Relaxed structures from a DFT study of Al(CH3CH(CH2)CH3)Br2 adsorbed on Al-terminated Al3Ta(110)

They can include metastable forms and reference structures, such as a clean host or a free molecule. Learned potentials proposed many of the starting structures, and made any amorphous part.

A slab (Al67Br2C4H9Ta18), relaxed in rev-vdW-DF2 with the first 48 atoms held:
100
Lattice="10.8783 0 0 -2.7196 12.8247 0 0 0 27.5" pbc="T T F"
Al 1.36 2.138 6
Al 4.079 2.138 6
Al 6.799 2.138 6
Al 9.518 2.138 6
Al -1.36 6.412 6
Al 1.36 6.412 6
Al 4.079 6.412 6
Al 6.799 6.412 6
Al -1.36 10.687 6
Al 1.36 10.687 6
Al 4.079 10.687 6
Al 6.799 10.687 6
Al 0 0 7.36
Ta 2.72 0 7.36
Al 5.439 0 7.36
Ta 8.159 0 7.36
Ta 0 4.275 7.36
Al 2.72 4.275 7.36
Ta 5.439 4.275 7.36
Al 8.159 4.275 7.36
Al 0 8.55 7.36
Ta 2.72 8.55 7.36
Al 5.439 8.55 7.36
Ta 8.159 8.55 7.36
Al 1.36 2.138 8.72
Al 4.079 2.138 8.72
Al 6.799 2.138 8.72
Al 9.518 2.138 8.72
Al -1.36 6.412 8.72
Al 1.36 6.412 8.72
Al 4.079 6.412 8.72
Al 6.799 6.412 8.72
Al -1.36 10.687 8.72
Al 1.36 10.687 8.72
Al 4.079 10.687 8.72
Al 6.799 10.687 8.72
Ta 0 0 10.079
Al 2.72 0 10.079
Ta 5.439 0 10.079
Al 8.159 0 10.079
Al 0 4.275 10.079
Ta 2.72 4.275 10.079
Al 5.439 4.275 10.079
Ta 8.159 4.275 10.079
Ta 0 8.55 10.079
Al 2.72 8.55 10.079
Ta 5.439 8.55 10.079
Al 8.159 8.55 10.079
Al 1.357 2.134 11.402
Al 4.081 2.142 11.385
Al 6.799 2.141 11.434
Al 9.513 2.134 11.406
Al 1.357 6.415 11.412
Al 4.081 6.409 11.389
Al 6.799 6.408 11.435
Al 9.514 6.415 11.398
Al -1.358 10.684 11.411
Al 1.361 10.688 11.413
Al 4.08 10.691 11.419
Al 6.8 10.685 11.416
Ta 2.721 -0.001 12.783
Ta 8.167 0.009 12.782
Ta -0.012 4.273 12.775
Ta 8.169 8.538 12.778
Ta 2.721 8.555 12.787
Ta 5.42 4.274 12.864
Al 5.45 0.006 13.016
Al 2.686 4.279 12.964
Al 8.151 4.274 13.015
Al 5.448 8.549 13.025
Al 0.008 8.562 12.997
Al -2.715 12.807 12.998
Al 1.343 2.131 14.034
Al 4.037 2.113 13.98
Al 9.542 2.123 14.029
Al -1.332 6.428 14.018
Al 4.035 6.436 13.991
Al 1.347 6.414 14.051
Al -1.365 10.675 14.051
Al 1.362 10.693 14.055
Al 4.089 10.698 14.061
Al 6.801 10.684 14.057
Al 6.834 2.095 14.159
Al 6.835 6.454 14.157
Al 5.341 4.297 15.67
H 2.249 3.815 15.963
Br 6.927 6.116 16.64
Br 6.672 2.336 16.669
H 3.551 1.881 16.948
H 3.714 5.73 16.941
C 2.606 3.866 17.017
C 3.927 4.646 17.035
H 1.339 5.599 17.427
H 1.848 1.862 17.467
C 2.789 2.434 17.523
H 0.552 4.036 17.76
C 1.509 4.581 17.812
H 4.416 4.537 18.024
H 3.118 2.44 18.576
H 1.796 4.668 18.873

A slab (Al67Br2C4H9Ta18), relaxed in rev-vdW-DF2 with the first 48 atoms held:
100
Lattice="10.8783 0 0 -2.7196 12.8247 0 0 0 27.5" pbc="T T F"
Al 1.36 2.138 6
Al 4.079 2.138 6
Al 6.799 2.138 6
Al 9.518 2.138 6
Al -1.36 6.412 6
Al 1.36 6.412 6
Al 4.079 6.412 6
Al 6.799 6.412 6
Al -1.36 10.687 6
Al 1.36 10.687 6
Al 4.079 10.687 6
Al 6.799 10.687 6
Al 0 0 7.36
Ta 2.72 0 7.36
Al 5.439 0 7.36
Ta 8.159 0 7.36
Ta 0 4.275 7.36
Al 2.72 4.275 7.36
Ta 5.439 4.275 7.36
Al 8.159 4.275 7.36
Al 0 8.55 7.36
Ta 2.72 8.55 7.36
Al 5.439 8.55 7.36
Ta 8.159 8.55 7.36
Al 1.36 2.138 8.72
Al 4.079 2.138 8.72
Al 6.799 2.138 8.72
Al 9.518 2.138 8.72
Al -1.36 6.412 8.72
Al 1.36 6.412 8.72
Al 4.079 6.412 8.72
Al 6.799 6.412 8.72
Al -1.36 10.687 8.72
Al 1.36 10.687 8.72
Al 4.079 10.687 8.72
Al 6.799 10.687 8.72
Ta 0 0 10.079
Al 2.72 0 10.079
Ta 5.439 0 10.079
Al 8.159 0 10.079
Al 0 4.275 10.079
Ta 2.72 4.275 10.079
Al 5.439 4.275 10.079
Ta 8.159 4.275 10.079
Ta 0 8.55 10.079
Al 2.72 8.55 10.079
Ta 5.439 8.55 10.079
Al 8.159 8.55 10.079
Al 1.36 2.138 11.413
Al 4.08 2.141 11.419
Al 6.8 2.135 11.416
Al 9.52 2.135 11.411
Al 1.361 6.417 11.385
Al 4.08 6.416 11.434
Al 6.793 6.409 11.406
Al 9.515 6.409 11.402
Al -1.363 10.691 11.411
Al 1.362 10.684 11.389
Al 4.079 10.682 11.434
Al 6.795 10.69 11.398
Ta 2.721 0.005 12.787
Ta 0.001 4.274 12.783
Ta 5.447 4.284 12.782
Ta 8.147 8.549 12.775
Ta 5.449 12.812 12.778
Ta 2.7 8.549 12.864
Al 0.007 0.013 12.997
Al 5.448 -0.001 13.026
Al 2.73 4.282 13.015
Al 8.162 4.258 12.998
Al 5.431 8.549 13.014
Al -0.034 8.555 12.964
Al 1.315 6.388 13.981
Al 6.822 6.398 14.03
Al 9.5 6.406 14.034
Al -1.372 10.689 14.05
Al 1.316 10.711 13.991
Al 6.827 10.703 14.018
Al 1.361 2.143 14.055
Al 4.089 2.148 14.061
Al 6.801 2.135 14.057
Al 9.513 2.125 14.051
Al 4.113 6.37 14.159
Al 4.115 10.728 14.157
Al 2.619 8.575 15.669
H -0.475 8.153 15.94
Br 4.229 10.374 16.637
Br 3.918 6.596 16.671
H 1.023 10.048 16.931
H 0.763 6.207 16.982
C -0.135 8.213 16.997
C 1.207 8.958 17.027
H -1.362 9.987 17.359
H -0.952 6.236 17.46
C 0.001 6.785 17.53
H 8.682 8.451 17.701
C -1.226 8.97 17.762
H 1.684 8.838 18.02
H 0.304 6.8 18.59
H -0.956 9.066 18.826

A slab (Al67Br2C4H9Ta18), relaxed in rev-vdW-DF2 with the first 48 atoms held:
100
Lattice="10.8783 0 0 -2.7196 12.8247 0 0 0 27.5" pbc="T T F"
Al 1.36 2.138 6
Al 4.079 2.138 6
Al 6.799 2.138 6
Al 9.518 2.138 6
Al -1.36 6.412 6
Al 1.36 6.412 6
Al 4.079 6.412 6
Al 6.799 6.412 6
Al -1.36 10.687 6
Al 1.36 10.687 6
Al 4.079 10.687 6
Al 6.799 10.687 6
Al 0 0 7.36
Ta 2.72 0 7.36
Al 5.439 0 7.36
Ta 8.159 0 7.36
Ta 0 4.275 7.36
Al 2.72 4.275 7.36
Ta 5.439 4.275 7.36
Al 8.159 4.275 7.36
Al 0 8.55 7.36
Ta 2.72 8.55 7.36
Al 5.439 8.55 7.36
Ta 8.159 8.55 7.36
Al 1.36 2.138 8.72
Al 4.079 2.138 8.72
Al 6.799 2.138 8.72
Al 9.518 2.138 8.72
Al -1.36 6.412 8.72
Al 1.36 6.412 8.72
Al 4.079 6.412 8.72
Al 6.799 6.412 8.72
Al -1.36 10.687 8.72
Al 1.36 10.687 8.72
Al 4.079 10.687 8.72
Al 6.799 10.687 8.72
Ta 0 0 10.079
Al 2.72 0 10.079
Ta 5.439 0 10.079
Al 8.159 0 10.079
Al 0 4.275 10.079
Ta 2.72 4.275 10.079
Al 5.439 4.275 10.079
Ta 8.159 4.275 10.079
Ta 0 8.55 10.079
Al 2.72 8.55 10.079
Ta 5.439 8.55 10.079
Al 8.159 8.55 10.079
Al 1.361 2.136 11.414
Al 4.079 2.134 11.411
Al 6.8 2.139 11.414
Al 9.516 2.142 11.419
Al -1.361 6.419 11.424
Al 1.359 6.408 11.395
Al 4.079 6.408 11.391
Al 6.8 6.419 11.423
Al -1.359 10.685 11.394
Al 1.359 10.689 11.417
Al 4.081 10.689 11.419
Al 6.798 10.684 11.393
Ta 2.724 0 12.779
Ta 8.158 0.005 12.79
Ta 0.007 4.289 12.778
Ta 5.433 4.285 12.774
Ta 2.719 8.545 12.779
Ta 8.159 8.548 12.875
Al 0.001 0.02 13.008
Al 5.44 0.004 13.01
Al 2.719 4.251 12.985
Al 8.16 4.3 13.04
Al 0.012 8.525 12.99
Al 5.426 8.526 12.982
Al 4.081 2.144 14.049
Al 1.389 6.394 14.018
Al 4.05 6.393 14.015
Al -1.327 10.721 14.007
Al 6.759 10.715 13.999
Al 1.357 2.145 14.057
Al 6.796 2.153 14.054
Al 9.521 2.154 14.06
Al -1.308 6.381 14.135
Al 6.746 6.375 14.127
Al 1.369 10.69 14.055
Al 4.065 10.684 14.06
Al 8.121 8.469 15.682
H -1.814 11.371 16.058
Br 6.33 6.848 16.59
Br -0.97 6.874 16.614
H 6.893 10.211 17.022
H -0.156 9.809 17.133
C 7.936 9.845 17.117
C -1.975 11.032 17.122
H 7.373 12.569 17.375
H 0.098 11.509 17.61
C -0.6 10.66 17.675
H 0.864 0.29 17.783
C -2.551 12.262 17.83
H 7.975 9.323 18.091
H -0.684 10.368 18.734
H 8.138 12.033 18.892

A slab (Al67Br2C4H9Ta18), relaxed in rev-vdW-DF2 with the first 48 atoms held:
100
Lattice="10.8783 0 0 -2.7196 12.8247 0 0 0 27.5" pbc="T T F"
Al 1.36 2.138 6
Al 4.079 2.138 6
Al 6.799 2.138 6
Al 9.518 2.138 6
Al -1.36 6.412 6
Al 1.36 6.412 6
Al 4.079 6.412 6
Al 6.799 6.412 6
Al -1.36 10.687 6
Al 1.36 10.687 6
Al 4.079 10.687 6
Al 6.799 10.687 6
Al 0 0 7.36
Ta 2.72 0 7.36
Al 5.439 0 7.36
Ta 8.159 0 7.36
Ta 0 4.275 7.36
Al 2.72 4.275 7.36
Ta 5.439 4.275 7.36
Al 8.159 4.275 7.36
Al 0 8.55 7.36
Ta 2.72 8.55 7.36
Al 5.439 8.55 7.36
Ta 8.159 8.55 7.36
Al 1.36 2.138 8.72
Al 4.079 2.138 8.72
Al 6.799 2.138 8.72
Al 9.518 2.138 8.72
Al -1.36 6.412 8.72
Al 1.36 6.412 8.72
Al 4.079 6.412 8.72
Al 6.799 6.412 8.72
Al -1.36 10.687 8.72
Al 1.36 10.687 8.72
Al 4.079 10.687 8.72
Al 6.799 10.687 8.72
Ta 0 0 10.079
Al 2.72 0 10.079
Ta 5.439 0 10.079
Al 8.159 0 10.079
Al 0 4.275 10.079
Ta 2.72 4.275 10.079
Al 5.439 4.275 10.079
Ta 8.159 4.275 10.079
Ta 0 8.55 10.079
Al 2.72 8.55 10.079
Ta 5.439 8.55 10.079
Al 8.159 8.55 10.079
Al 1.362 2.134 11.383
Al 4.079 2.135 11.434
Al 6.795 2.14 11.403
Al 9.516 2.139 11.41
Al -1.36 6.413 11.412
Al 1.36 6.417 11.419
Al 4.081 6.41 11.416
Al 6.8 6.409 11.412
Al -1.358 10.691 11.384
Al 1.36 10.691 11.435
Al 4.074 10.684 11.403
Al 6.795 10.684 11.41
Ta 2.7 0 12.847
Ta 0.001 4.278 12.783
Ta 5.448 4.264 12.782
Ta 8.159 8.546 12.785
Ta 2.728 8.561 12.782
Ta 5.428 12.823 12.78
Al 5.43 -0.001 13.015
Al 10.847 0 12.962
Al 2.728 4.272 13.024
Al 8.165 4.285 12.997
Al 5.444 8.535 12.999
Al 0.011 8.557 13.019
Al 9.505 2.141 14.048
Al 1.313 2.161 13.979
Al 6.82 2.153 14.026
Al -1.407 10.663 13.982
Al 4.102 10.672 14.026
Al -1.356 6.415 14.054
Al 1.368 6.422 14.061
Al 4.078 6.412 14.057
Al 6.793 6.4 14.05
Al 6.785 10.684 14.05
Al 4.11 2.171 14.158
Al 1.39 10.654 14.162
Al 2.538 0.006 15.642
H -2.678 12.769 16.248
Br 4.004 1.855 16.664
Br 1.287 10.935 16.656
C -1.758 12.676 16.863
H 1.104 2.641 16.976
H 10.284 2.155 17.213
H -1.732 11.621 17.2
C 0.402 2.18 17.69
C 0.831 0.769 18.092
H 9.717 0.086 18.647
H 1.817 0.84 18.592
H 0.336 2.847 18.564
C 10.715 0.187 19.104
H 8.312 12.014 19.443
H 10.618 0.834 19.99

A slab (Al67Br2C4H9Ta18), relaxed in rev-vdW-DF2 with the first 48 atoms held:
100
Lattice="10.8783 0 0 -2.7196 12.8247 0 0 0 27.5" pbc="T T F"
Al 1.36 2.138 6
Al 4.079 2.138 6
Al 6.799 2.138 6
Al 9.518 2.138 6
Al -1.36 6.412 6
Al 1.36 6.412 6
Al 4.079 6.412 6
Al 6.799 6.412 6
Al -1.36 10.687 6
Al 1.36 10.687 6
Al 4.079 10.687 6
Al 6.799 10.687 6
Al 0 0 7.36
Ta 2.72 0 7.36
Al 5.439 0 7.36
Ta 8.159 0 7.36
Ta 0 4.275 7.36
Al 2.72 4.275 7.36
Ta 5.439 4.275 7.36
Al 8.159 4.275 7.36
Al 0 8.55 7.36
Ta 2.72 8.55 7.36
Al 5.439 8.55 7.36
Ta 8.159 8.55 7.36
Al 1.36 2.138 8.72
Al 4.079 2.138 8.72
Al 6.799 2.138 8.72
Al 9.518 2.138 8.72
Al -1.36 6.412 8.72
Al 1.36 6.412 8.72
Al 4.079 6.412 8.72
Al 6.799 6.412 8.72
Al -1.36 10.687 8.72
Al 1.36 10.687 8.72
Al 4.079 10.687 8.72
Al 6.799 10.687 8.72
Ta 0 0 10.079
Al 2.72 0 10.079
Ta 5.439 0 10.079
Al 8.159 0 10.079
Al 0 4.275 10.079
Ta 2.72 4.275 10.079
Al 5.439 4.275 10.079
Ta 8.159 4.275 10.079
Ta 0 8.55 10.079
Al 2.72 8.55 10.079
Ta 5.439 8.55 10.079
Al 8.159 8.55 10.079
Al 1.358 2.14 11.416
Al 4.079 2.133 11.419
Al 6.799 2.137 11.412
Al 9.517 2.14 11.412
Al -1.355 6.41 11.403
Al 1.36 6.415 11.434
Al 4.077 6.416 11.383
Al 6.802 6.41 11.41
Al -1.355 10.69 11.403
Al 1.359 10.684 11.435
Al 4.077 10.684 11.384
Al 6.802 10.691 11.409
Ta 8.158 0.004 12.785
Ta -0.009 4.285 12.782
Ta 5.438 4.272 12.783
Ta 2.739 8.55 12.846
Ta 8.169 8.551 12.78
Ta -0.009 12.814 12.782
Al 10.873 0.015 12.999
Al 2.711 4.278 13.024
Al 8.152 4.265 12.997
Al 5.471 8.55 12.962
Al 0.009 8.55 13.015
Al 2.709 12.818 13.019
Al 4.126 6.389 13.979
Al 6.812 6.409 14.048
Al 9.497 6.397 14.026
Al -1.383 10.703 14.025
Al 4.126 10.712 13.981
Al 6.812 10.69 14.05
Al 1.361 2.138 14.057
Al 4.071 2.128 14.061
Al 6.795 2.135 14.054
Al 9.524 2.15 14.05
Al 1.328 6.378 14.158
Al 1.329 10.721 14.162
Al 2.9 8.546 15.64
H 5.396 8.618 16.244
Br 1.446 6.689 16.665
Br 1.422 10.434 16.655
C 4.476 8.717 16.858
H 4.351 5.929 16.999
H 6.045 6.428 17.234
H 4.448 9.775 17.183
C 5.048 6.401 17.71
C 4.61 7.813 18.097
H 5.117 5.744 18.591
H 3.625 7.742 18.596
H 6.598 8.514 18.646
C 5.6 8.412 19.104
H 5.277 9.412 19.431
H 5.7 7.776 19.997
